Relaxed structures: In0.875Ga0.125As/In0.3125Al0.1875Ga0.5Sb on In0.875Al0.125As(110)

Each layer is strained to the substrate's lattice, and an alloy is one quasirandom cell.

Bulk In0.875Ga0.125As, strained in its (110) plane (16 As, 2 Ga and 14 In atoms), relaxed in r2SCAN+rVV10:
32
Lattice="8.5334 0 0 0 12.068 0 0 0 8.5295" pbc="T T T"
In 4.285 6.055 1.044
In 8.514 6.063 1.043
As 6.398 10.474 0.968
In 8.511 12.039 1.048
As 2.143 4.526 1.057
As 6.39 4.495 1.066
As 2.132 10.56 1.068
In 4.286 12.041 1.051
As 8.527 1.479 3.198
In 2.157 2.988 3.218
In 6.381 2.981 3.217
As 4.267 7.543 3.197
As 0.001 7.573 3.206
In 2.152 9.079 3.221
In 6.383 9.08 3.216
As 4.28 1.389 3.3
As 6.401 4.526 5.33
As 2.134 4.556 5.341
As 2.231 10.645 5.333
In 8.515 12.039 5.349
In 4.286 6.063 5.352
In 8.515 6.07 5.35
As 6.304 10.56 5.426
Ga 4.284 12.036 5.353
As 4.267 1.419 7.365
In 2.156 2.996 7.446
In 6.379 2.987 7.445
As 8.431 7.662 7.45
In 2.148 9.078 7.444
Ga 6.377 9.082 7.445
As 0.002 1.509 7.463
As 4.363 7.632 7.464

Bulk In0.3125Al0.1875Ga0.5Sb, strained in its (110) plane (3 Al, 8 Ga, 5 In and 16 Sb atoms), relaxed in r2SCAN+rVV10:
32
Lattice="8.5334 0 0 0 12.068 0 0 0 9.0571" pbc="T T T"
Sb 6.3 10.561 1.042
In 0.026 0.066 1.121
Ga 4.239 0.054 1.127
Sb 2.137 4.302 1.126
In 0.019 6.042 1.116
In 4.251 6.052 1.113
Sb 6.399 4.334 1.151
Sb 2.234 10.473 1.152
Sb 4.266 1.437 3.399
Ga 2.166 2.99 3.432
Ga 6.366 2.992 3.432
Sb 0.094 7.599 3.395
Ga 2.177 9.129 3.436
In 6.368 9.145 3.424
Sb -0.001 1.535 3.498
Sb 4.184 7.486 3.498
Ga 0.027 0.057 5.666
Ga 4.247 0.058 5.669
Sb 2.222 4.412 5.672
Sb 6.3 4.44 5.651
In 0.009 6.045 5.677
Ga 4.245 6.025 5.665
Sb 2.139 10.582 5.652
Sb 6.402 10.666 5.74
Sb 0.016 1.551 7.817
Sb 4.263 7.548 7.807
Sb 4.247 1.447 7.927
Ga 2.167 2.994 7.895
Al 6.364 3.005 7.901
Sb 8.531 7.669 7.926
Al 2.17 9.129 7.899
Al 6.359 9.127 7.887

A superlattice of the two layers (6 Al, 32 As, 20 Ga, 38 In and 32 Sb atoms), relaxed in r2SCAN:
128
Lattice="8.5334 0 0 0 12.068 0 0 0 35.1731" pbc="T T T"
As 2.144 4.4 0.995
As 6.399 4.407 0.968
In 4.268 5.943 1.014
As 2.146 10.474 0.957
As 6.393 10.473 1.034
In 0.004 11.99 1.015
In 0.008 5.94 1.091
In 4.267 12.001 1.099
In 6.386 2.891 3.142
In 2.155 8.993 3.138
As 0.001 1.392 3.185
In 2.155 2.897 3.186
As 4.268 7.448 3.157
As 0.003 7.489 3.215
In 6.382 8.989 3.214
As 4.276 1.322 3.339
As 6.401 4.44 5.27
As 2.131 4.481 5.302
In 4.286 5.984 5.326
As 2.231 10.55 5.275
In 8.515 11.947 5.333
In 8.512 5.991 5.359
As 6.301 10.472 5.416
Ga 4.281 11.948 5.367
As 4.261 1.337 7.371
As 0.001 1.428 7.439
In 2.153 2.917 7.409
In 6.376 2.907 7.401
As 4.362 7.548 7.443
As 8.426 7.585 7.45
In 2.146 8.998 7.407
Ga 6.371 9.004 7.431
As 6.393 10.406 9.472
As 2.137 4.443 9.555
As 6.385 4.409 9.566
In 4.279 5.97 9.553
In 8.509 5.977 9.561
As 2.128 10.477 9.572
In 4.278 11.969 9.593
In 8.51 11.967 9.563
As 8.521 1.404 11.717
In 2.147 2.918 11.725
In 6.378 2.91 11.735
As 4.263 7.455 11.711
As 8.528 7.481 11.723
In 2.146 8.991 11.729
In 6.379 8.99 11.695
As 4.272 1.327 11.84
As 2.225 10.569 13.84
As 6.392 4.436 13.872
As 2.131 4.485 13.851
In 4.284 5.978 13.872
In 8.505 5.986 13.877
As 6.294 10.491 13.88
Ga 4.275 11.951 13.881
In 8.509 11.954 13.865
As 4.252 1.297 15.934
In 2.17 2.891 15.925
As 8.426 7.653 15.917
Ga 6.353 9.027 15.878
As 0.004 1.45 15.956
In 6.355 2.878 15.983
As 4.358 7.575 15.964
In 2.158 9.036 15.972
Sb 6.312 10.56 18.045
Ga 4.267 0.095 18.099
In 8.526 6.167 18.081
In 0.002 0.117 18.198
Sb 2.136 4.434 18.248
In 4.273 6.167 18.179
Sb 6.398 4.428 18.315
Sb 2.229 10.563 18.323
Sb 4.277 1.503 20.406
Sb 0.091 7.677 20.414
Ga 2.173 3.073 20.52
In 6.37 9.237 20.491
Sb 8.53 1.616 20.569
Ga 6.364 3.077 20.571
Sb 4.19 7.572 20.587
Ga 2.176 9.202 20.578
Ga 0.029 0.143 22.743
Ga 4.249 0.142 22.704
In 0.016 6.125 22.703
Ga 4.246 6.099 22.746
Sb 2.226 4.483 22.763
Sb 6.304 4.524 22.772
Sb 2.139 10.668 22.77
Sb 6.405 10.75 22.816
Sb 0.018 1.632 24.898
Sb 4.265 7.628 24.885
Sb 4.251 1.527 24.977
Ga 2.17 3.076 24.992
Al 6.368 3.083 25.006
Sb 0.002 7.739 24.97
Al 2.171 9.203 25
Al 6.364 9.203 24.966
In 0.024 0.134 27.25
Ga 4.246 0.127 27.229
In 0.02 6.129 27.233
In 4.254 6.136 27.249
Sb 6.301 10.625 27.192
Sb 2.139 4.387 27.278
Sb 6.401 4.417 27.301
Sb 2.238 10.553 27.297
Sb 4.272 1.498 29.51
Sb 0.094 7.7 29.508
Sb 8.532 1.602 29.627
Ga 2.17 3.054 29.575
Ga 6.367 3.061 29.57
Sb 4.187 7.57 29.633
Ga 2.185 9.218 29.583
In 6.365 9.243 29.607
Ga 0.027 0.14 31.804
Ga 4.253 0.135 31.788
Sb 2.218 4.486 31.815
Sb 6.311 4.527 31.772
In 0.016 6.136 31.776
Ga 4.246 6.104 31.795
Sb 2.139 10.654 31.809
Sb 6.408 10.733 31.955
Sb 4.27 7.622 33.945
Sb 0.013 1.624 33.967
Sb 4.265 1.583 34.002
Al 6.389 3.134 34.046
Ga 2.155 3.109 34.079
Sb 0.001 7.685 34.077
Al 2.152 9.186 34.054
Al 6.385 9.189 34.13
